Relaxed point defects in ThLaNi4 (P4/nmm)

Each is one defect in a periodic cell, named by the atoms that it adds and removes. Nearby atoms may have rearranged, and its site needn't be the most stable one. Unless it was free, the lattice is the bulk crystal's, which may come from another functional.

One interstitial H atom (HLa4Ni16Th4), relaxed in r2SCAN with the lattice free:
25
Lattice="-3.9485 -3.9485 0.0001 -3.9484 0.0001 14.0795 -0.0003 -0.0002 -28.1589" pbc="T T T"
Ni -4.957 -3.002 -17.428
Ni -2.921 -0.965 -17.428
Th -4.895 -1.027 -12.687
Ni -6.869 -3.002 -12.014
Ni -4.747 -3.002 -10.671
Ni -2.921 -1.175 -10.671
Ni -6.869 -3.002 -9.491
La -4.895 -1.027 -8.458
H -6.869 -3.002 -7.942
La -6.869 -3.002 -5.423
Ni -4.895 -1.027 -4.819
Ni -4.832 -3.002 -3.349
Ni -2.92 -1.09 -3.349
Ni -4.895 -1.027 -1.781
Th -6.869 -3.002 -1.384
Th -4.895 -1.027 1.393
Ni -6.869 -3.001 1.677
Ni -5.043 -3.001 3.408
Ni -2.92 -0.879 3.408
Ni -6.869 -3.001 5.106
La -4.895 -1.027 5.621
La -6.869 -3.001 8.476
Ni -4.895 -1.027 9.26
Ni -4.895 -1.027 12.299
Th -6.869 -3.001 12.772
